Relaxed structures: R-3m MgCN2(01-12) on I4/mmm Ca4Sb2O(001)

4 cells of MgCN2(01-12) on 3 of Ca4Sb2O(001), with [2-1-10] along [1-10]; the film is strained by +2.0% and −2.0% in the plane and +0.5% along its normal. The learned potential PET-MAD placed the film on the substrate, for up to three pairs of terminations. DFT then relaxed up to 6 Å on each side of the interface, with the rest of the substrate held and the rest of the film rigid, and the same atoms of each slab alone.

The interface (28 C, 36 Ca, 28 Mg, 56 N, 9 O and 18 Sb atoms), relaxed in r2SCAN+rVV10:
175
Lattice="4.679 4.679 0 -9.358 4.679 0 0 0 56" pbc="T T F"
Ca 0 0 7.583
Ca -4.679 4.679 7.583
Ca 0 4.679 7.583
Sb -2.343 2.341 7.819
Sb 2.336 2.341 7.819
Sb -2.343 7.02 7.819
Ca -4.678 2.338 10.11
Ca 0.001 2.338 10.11
Ca -7.02 4.676 10.109
O -4.679 4.677 10.052
Ca -2.341 4.676 10.109
O 0 4.677 10.052
Ca 2.338 4.676 10.109
Ca -4.678 7.017 10.11
O -4.679 9.356 10.052
Sb -2.34 2.34 12.377
Sb 2.34 2.339 12.377
Sb -2.34 7.018 12.377
Ca 0 0 12.799
Ca -4.679 4.679 12.799
Ca 0 4.679 12.799
Ca -2.34 2.34 15.553
Ca 2.34 2.339 15.553
Ca -2.34 7.018 15.553
Sb 0 0 15.975
Sb -4.679 4.679 15.975
Sb 0 4.679 15.975
Ca -4.679 2.34 18.239
O -2.34 2.34 18.239
Ca 0 2.339 18.239
O 2.34 2.339 18.239
Ca -7.019 4.679 18.239
Ca -2.34 4.679 18.239
Ca 2.339 4.679 18.239
Ca -4.679 7.018 18.239
O -2.34 7.018 18.239
Sb 0 0 20.503
Sb -4.679 4.679 20.503
Sb 0 4.679 20.503
Ca -2.34 2.34 20.925
Ca 2.34 2.339 20.925
Ca -2.34 7.018 20.925
Ca 0 0 23.679
Ca -4.679 4.679 23.679
Ca 0 4.679 23.679
Sb -2.34 2.34 24.101
Sb 2.34 2.339 24.101
Sb -2.34 7.018 24.101
Ca -4.676 2.34 26.37
Ca 0.011 2.331 26.358
Ca -7.018 4.682 26.386
O -4.664 4.665 26.43
Ca -2.34 4.676 26.37
O -0.009 4.688 26.418
Ca 2.349 4.668 26.358
Ca -4.682 7.018 26.385
O -4.677 9.356 26.368
Sb -2.312 2.313 28.634
Sb -7.005 7.006 28.603
Sb -2.376 7.056 28.734
Ca 0 4.681 28.919
Ca -0.037 0.039 28.973
Ca -4.618 4.62 28.984
N -4.096 4.104 31.43
N -0.034 4.72 31.429
N -0.53 0.538 31.451
C -0.871 5.558 31.798
Mg -0.306 2.637 31.914
N 1.8 2.888 31.929
C -3.296 3.305 31.903
Mg 2.05 4.995 31.911
C -4.435 9.124 32.004
Mg -6.156 3.788 32.158
Mg -3.777 6.166 32.154
N -1.679 6.369 32.178
C -6.73 6.741 32.191
N -2.505 2.515 32.414
N -5.877 5.889 32.477
N -3.65 8.342 32.524
N -0.161 2.532 34.126
N 2.155 4.848 34.126
N -5.992 3.68 34.311
N -3.673 5.998 34.309
C 0.627 1.749 34.645
Mg -2.276 2.29 34.596
C 2.948 4.071 34.645
C -5.198 2.863 34.734
C -2.847 5.213 34.733
Mg -5.785 5.799 34.666
Mg -3.454 8.146 34.684
Mg 0.096 4.599 34.758
N -2.017 4.418 35.159
N -7.948 5.644 35.165
N 0.287 6.721 35.16
N -5.614 7.979 35.166
N -1.984 1.946 36.793
N 0.356 4.285 36.793
N -5.493 5.455 36.793
N -3.154 7.795 36.793
C -1.155 1.232 37.326
C 1.184 3.572 37.326
Mg -1.74 4.153 37.324
C -4.665 4.742 37.326
Mg -7.589 5.323 37.324
Mg 0.599 6.493 37.324
C -2.325 7.081 37.326
Mg -5.249 7.663 37.324
N -0.328 0.518 37.858
N 2.012 2.857 37.858
N -3.837 4.027 37.858
N -1.498 6.366 37.858
N -1.534 3.835 39.415
N -7.382 5.005 39.415
N 0.806 6.175 39.415
N -5.043 7.344 39.415
Mg -0.12 0.194 39.947
Mg 2.219 2.533 39.947
C -0.705 3.122 39.948
Mg -3.63 3.703 39.947
C -6.554 4.291 39.948
C 1.634 5.461 39.948
Mg -1.29 6.043 39.947
C -4.214 6.631 39.948
N 0.122 2.407 40.48
N -5.726 3.577 40.48
N 2.462 4.746 40.48
N -3.387 5.916 40.48
N -3.423 3.385 42.038
N -1.083 5.724 42.038
N -6.932 6.894 42.038
N -4.593 9.234 42.038
Mg 0.33 2.083 42.569
C -2.594 2.671 42.571
Mg -5.519 3.253 42.569
Mg 2.67 4.422 42.569
C -0.255 5.011 42.571
Mg -3.179 5.592 42.569
C -6.104 6.181 42.571
C -3.764 8.52 42.571
N -1.767 1.957 43.103
N 0.573 4.296 43.103
N -5.276 5.466 43.103
N -2.937 7.805 43.103
N 0.67 1.787 44.697
N -5.179 2.957 44.697
N 3.009 4.127 44.697
N -2.84 5.297 44.697
Mg -1.454 1.589 45.231
Mg 0.885 3.928 45.231
C -2.04 4.51 45.177
Mg -4.964 5.098 45.231
C -7.888 5.68 45.177
C 0.3 6.849 45.177
Mg -2.624 7.438 45.231
C -5.549 8.019 45.177
N -1.243 3.726 45.661
N -7.092 4.896 45.661
N 1.096 6.066 45.661
N -4.752 7.235 45.661
N -1.212 1.343 47.445
N 1.128 3.682 47.445
N -4.721 4.852 47.445
N -2.382 7.191 47.445
Mg -1.027 3.51 47.764
Mg -6.876 4.679 47.764
Mg 1.312 5.849 47.764
Mg -4.537 7.019 47.764
C -0.386 0.527 47.875
C 1.954 2.866 47.875
C -3.895 4.036 47.875
C -1.556 6.375 47.875
N -3.083 3.231 48.27
N -0.744 5.57 48.27
N -6.592 6.74 48.27
N -4.253 9.079 48.27

The strained slab of R-3m MgCN2(01-12) alone (28 C, 28 Mg and 56 N atoms), relaxed in r2SCAN+rVV10:
112
Lattice="4.679 4.679 0 -9.358 4.679 0 0 0 30.24" pbc="T T F"
N -0.628 0.638 6.781
N 1.711 2.977 6.781
N -4.138 4.147 6.781
N -1.798 6.486 6.781
C -3.329 3.339 7.188
C -0.989 5.679 7.188
C -6.838 6.848 7.188
C -4.499 9.188 7.188
Mg -0.344 2.694 7.31
Mg -6.193 3.864 7.31
Mg 1.995 5.033 7.31
Mg -3.853 6.203 7.31
N -2.506 2.518 7.617
N -0.167 4.857 7.617
N -6.015 6.027 7.617
N -3.676 8.366 7.617
N -0.13 2.475 9.4
N -5.979 3.645 9.4
N 2.209 4.815 9.4
N -3.64 5.984 9.4
Mg -2.259 2.271 9.835
Mg 0.08 4.611 9.835
Mg -5.768 5.78 9.835
Mg -3.429 8.12 9.835
C 0.668 1.686 9.881
C -5.181 2.856 9.881
C 3.007 4.026 9.881
C -2.841 5.195 9.881
N -2.041 4.405 10.36
N -7.89 5.575 10.36
N 0.298 6.745 10.36
N -5.55 7.914 10.36
N -1.954 1.911 11.965
N 0.386 4.251 11.965
N -5.463 5.42 11.965
N -3.123 7.76 11.965
C -1.125 1.198 12.498
C 1.214 3.537 12.498
Mg -1.71 4.119 12.496
C -4.634 4.707 12.498
Mg -7.559 5.288 12.496
Mg 0.629 6.458 12.496
C -2.295 7.046 12.498
Mg -5.219 7.628 12.496
N -0.298 0.483 13.03
N 2.042 2.823 13.03
N -3.807 3.992 13.03
N -1.467 6.332 13.03
N -1.503 3.8 14.587
N -7.352 4.97 14.587
N 0.836 6.14 14.587
N -5.013 7.31 14.587
Mg -0.09 0.159 15.119
Mg 2.249 2.499 15.119
C -0.675 3.087 15.12
Mg -3.599 3.668 15.119
C -6.524 4.257 15.12
C 1.665 5.426 15.12
Mg -1.26 6.008 15.119
C -4.184 6.596 15.12
N 0.153 2.372 15.652
N -5.696 3.542 15.652
N 2.492 4.712 15.652
N -3.357 5.882 15.652
N -3.393 3.35 17.21
N -1.053 5.69 17.21
N -6.902 6.859 17.21
N -4.562 9.199 17.21
Mg 0.36 2.048 17.741
C -2.564 2.637 17.743
Mg -5.489 3.218 17.741
Mg 2.7 4.388 17.741
C -0.225 4.976 17.743
Mg -3.149 5.558 17.741
C -6.073 6.146 17.743
C -3.734 8.486 17.743
N -1.737 1.922 18.275
N 0.603 4.262 18.275
N -5.246 5.431 18.275
N -2.906 7.771 18.275
N 0.7 1.753 19.869
N -5.149 2.922 19.869
N 3.039 4.092 19.869
N -2.809 5.262 19.869
C -2.009 4.475 20.349
C -7.858 5.645 20.349
C 0.33 6.815 20.349
C -5.519 7.985 20.349
Mg -1.424 1.554 20.403
Mg 0.915 3.894 20.403
Mg -4.934 5.064 20.403
Mg -2.594 7.403 20.403
N -1.213 3.692 20.833
N -7.062 4.861 20.833
N 1.127 6.031 20.833
N -4.722 7.201 20.833
N -1.182 1.308 22.617
N 1.158 3.648 22.617
N -4.691 4.817 22.617
N -2.352 7.157 22.617
Mg -0.997 3.475 22.936
Mg -6.846 4.645 22.936
Mg 1.342 5.815 22.936
Mg -4.506 6.984 22.936
C -0.356 0.492 23.047
C 1.984 2.832 23.047
C -3.865 4.001 23.047
C -1.525 6.341 23.047
N -3.053 3.196 23.442
N -0.714 5.536 23.442
N -6.562 6.705 23.442
N -4.223 9.045 23.442
